Relaxed structures: Rb3As2

One point defect at a time was put into Rb3As2: Rb vacancy (14-fold site); Li interstitial; H interstitial. The perfect cell has 30 atoms. Its lattice was held, and the atoms relaxed.

A neutral Rb vacancy (14-fold site) in Rb3As2 (C2/c), 30-atom cell, relaxed in r2SCAN:
{"group": "C2", "cell": {"a": 18.07, "b": 9.286, "c": 14.482, "beta": 113.92}, "sites": [["As", "4c", 0.0006, 0.1529, 0.0829], ["As", "4c", 0.0024, 0.207, 0.5842], ["As", "4c", 0.1677, 0.6347, 0.4206], ["As", "4c", 0.1719, 0.6185, 0.259], ["As", "4c", 0.1747, 0.7002, 0.7509], ["As", "4c", 0.1824, 0.6951, 0.9172], ["Rb", "2b", 0, 0.5805, 0.5], ["Rb", "4c", 0.0155, 0.8586, 0.2454], ["Rb", "4c", 0.0219, 0.4625, 0.7727], ["Rb", "4c", 0.1421, 0.3982, 0.0611], ["Rb", "4c", 0.1435, 0.9563, 0.5576], ["Rb", "4c", 0.1638, 0.9383, 0.0916], ["Rb", "4c", 0.1641, 0.2529, 0.3339], ["Rb", "4c", 0.1645, 0.0821, 0.8303], ["Rb", "4c", 0.1866, 0.3754, 0.6043]]}

A neutral Rb vacancy (14-fold site) in Rb3As2 (C2/c), 30-atom cell, relaxed in PBEsol:
{"group": "C2", "cell": {"a": 17.794, "b": 9.179, "c": 14.3, "beta": 113.79}, "sites": [["As", "4c", 0.0004, 0.1526, 0.084], ["As", "4c", 0.0024, 0.2093, 0.5852], ["As", "4c", 0.1676, 0.6331, 0.422], ["As", "4c", 0.1723, 0.615, 0.2586], ["As", "4c", 0.1751, 0.7031, 0.7497], ["As", "4c", 0.1826, 0.696, 0.9181], ["Rb", "2b", 0, 0.5812, 0.5], ["Rb", "4c", 0.0165, 0.8579, 0.2455], ["Rb", "4c", 0.0229, 0.4621, 0.7729], ["Rb", "4c", 0.1413, 0.3982, 0.0607], ["Rb", "4c", 0.1424, 0.9564, 0.5567], ["Rb", "4c", 0.1637, 0.9385, 0.0915], ["Rb", "4c", 0.1639, 0.2521, 0.3343], ["Rb", "4c", 0.1644, 0.0829, 0.8302], ["Rb", "4c", 0.1877, 0.3751, 0.6054]]}

A neutral Li interstitial in Rb3As2 (C2/c), 30-atom cell, relaxed in r2SCAN:
31
Lattice="0 -9.2859 0 -2.1052 -4.6429 -8.7862 13.6111 4.6429 -0.009" pbc="T T T"
Rb -0.093 -8.875 -8.761
Rb 0.495 -5.153 -8.618
Rb 9.489 -5.075 -8.628
Rb 5.086 -9.76 -8.513
As 11.851 -7.283 -7.297
As 7.41 -2.741 -7.267
As 2.787 -7.503 -7.138
Rb 1.96 -11.045 -6.632
Rb 6.416 -6.264 -6.559
Rb 10.884 -1.431 -6.647
As 9.835 -7.406 -5.966
As 5.473 -2.796 -5.846
As 0.887 -7.68 -5.574
Rb 11.665 -4.769 -4.799
Rb 7.732 -0.449 -4.555
Rb 3.269 -5.253 -4.514
Rb -0.785 -4.153 -4.263
Rb 4.041 -9.078 -4.17
Rb 8.213 -4.242 -4.135
Li 0.893 -9.723 -3.784
As 1.891 -2.458 -2.894
As 10.6 -1.9 -2.933
As 6.197 -6.719 -2.796
Rb 9.671 1.501 -2.204
Rb 5.176 -3.303 -2.067
Rb 0.604 -7.125 -2.013
As -0.18 -1.66 -1.776
As 4.24 -6.762 -1.407
As 8.714 -2.019 -1.445
Rb 11.121 -4.314 -0.343
Rb 6.526 0.262 -0.093

A neutral Li interstitial in Rb3As2 (C2/c), 30-atom cell, relaxed in PBEsol:
31
Lattice="0 -9.1794 0 -2.0778 -4.5897 -8.6509 13.4537 4.5897 -0.0135" pbc="T T T"
Rb -0.09 -8.784 -8.62
Rb 0.503 -5.088 -8.478
Rb 9.388 -5.023 -8.492
Rb 5.043 -9.65 -8.376
As -1.726 -11.81 -7.184
As 7.331 -2.731 -7.168
As 2.767 -7.427 -7.05
Rb 10.76 -1.423 -6.554
Rb 1.95 -10.924 -6.524
Rb 6.344 -6.194 -6.46
As 9.712 -7.338 -5.869
As 5.396 -2.778 -5.743
As 0.871 -7.585 -5.491
Rb 11.532 -4.723 -4.733
Rb 3.223 -5.194 -4.454
Rb 7.637 -0.45 -4.503
Rb -0.771 -4.094 -4.188
Rb 3.997 -8.969 -4.094
Rb 8.121 -4.188 -4.064
Li 0.887 -9.602 -3.738
As 10.488 -1.86 -2.912
As 6.134 -6.624 -2.769
As 1.884 -2.436 -2.838
Rb 9.551 1.487 -2.175
Rb 0.589 -7.054 -1.984
Rb 5.118 -3.258 -2.035
As -0.178 -1.629 -1.729
As 4.179 -6.661 -1.377
As 8.608 -1.981 -1.418
Rb 10.983 -4.262 -0.354
Rb 6.444 0.266 -0.106

A neutral H interstitial in Rb3As2 (C2/c), 30-atom cell, relaxed in r2SCAN:
31
Lattice="0 -9.2859 0 -2.1052 -4.6429 -8.7862 13.6111 4.6429 -0.009" pbc="T T T"
Rb 5.028 -9.717 -8.584
Rb 9.549 -5.059 -8.629
Rb 0.453 -5.09 -8.543
As -1.723 -11.928 -7.259
As 2.805 -7.35 -7.276
As 7.332 -2.71 -7.289
Rb 1.854 -10.839 -6.59
Rb 6.371 -6.185 -6.592
Rb 10.916 -1.542 -6.591
As 9.921 -7.33 -5.881
As 5.399 -2.708 -5.857
As 0.874 -7.364 -5.816
Rb 3.205 -5.096 -4.553
Rb 7.726 -0.431 -4.567
Rb 12.223 -5.065 -4.514
Rb 3.852 -8.904 -4.21
Rb -0.778 -4.281 -4.191
Rb 8.327 -4.298 -4.216
H 1.401 -10.123 -3.739
As 6.118 -6.652 -2.879
As 1.621 -2.103 -2.857
As 10.628 -2.012 -2.919
Rb 5.195 -3.175 -2.164
Rb 9.677 1.479 -2.194
Rb 0.601 -7.81 -2.131
As 4.169 -6.636 -1.455
As 8.71 -2.027 -1.473
As 13.213 2.607 -1.454
Rb 11.056 -4.277 -0.177
Rb 6.491 0.363 -0.162
Rb 1.962 -4.27 -0.089

A neutral H interstitial in Rb3As2 (C2/c), 30-atom cell, relaxed in PBEsol:
31
Lattice="0 -9.1794 0 -2.0778 -4.5897 -8.6509 13.4537 4.5897 -0.0135" pbc="T T T"
Rb 9.449 -5.008 -8.488
Rb 4.985 -9.609 -8.441
Rb 0.462 -5.038 -8.396
As -1.69 -11.815 -7.157
As 2.785 -7.29 -7.175
As 7.26 -2.704 -7.191
Rb 1.841 -10.726 -6.489
Rb 6.298 -6.122 -6.49
Rb 10.79 -1.532 -6.49
As 9.798 -7.269 -5.783
As 5.33 -2.703 -5.756
As 0.863 -7.318 -5.705
Rb 3.156 -5.04 -4.493
Rb 12.075 -5.012 -4.457
Rb 7.629 -0.433 -4.51
Rb 3.82 -8.803 -4.135
Rb -0.754 -4.229 -4.118
Rb 8.244 -4.247 -4.143
H 1.369 -9.947 -3.728
As 10.515 -1.966 -2.888
As 6.059 -6.556 -2.848
As 1.61 -2.047 -2.827
Rb 9.564 1.465 -2.164
Rb 0.597 -7.712 -2.098
Rb 5.134 -3.128 -2.132
As 4.114 -6.535 -1.424
As 8.599 -1.986 -1.441
As 13.056 2.596 -1.427
Rb 10.914 -4.227 -0.188
Rb 6.407 0.362 -0.171
Rb 1.927 -4.224 -0.091
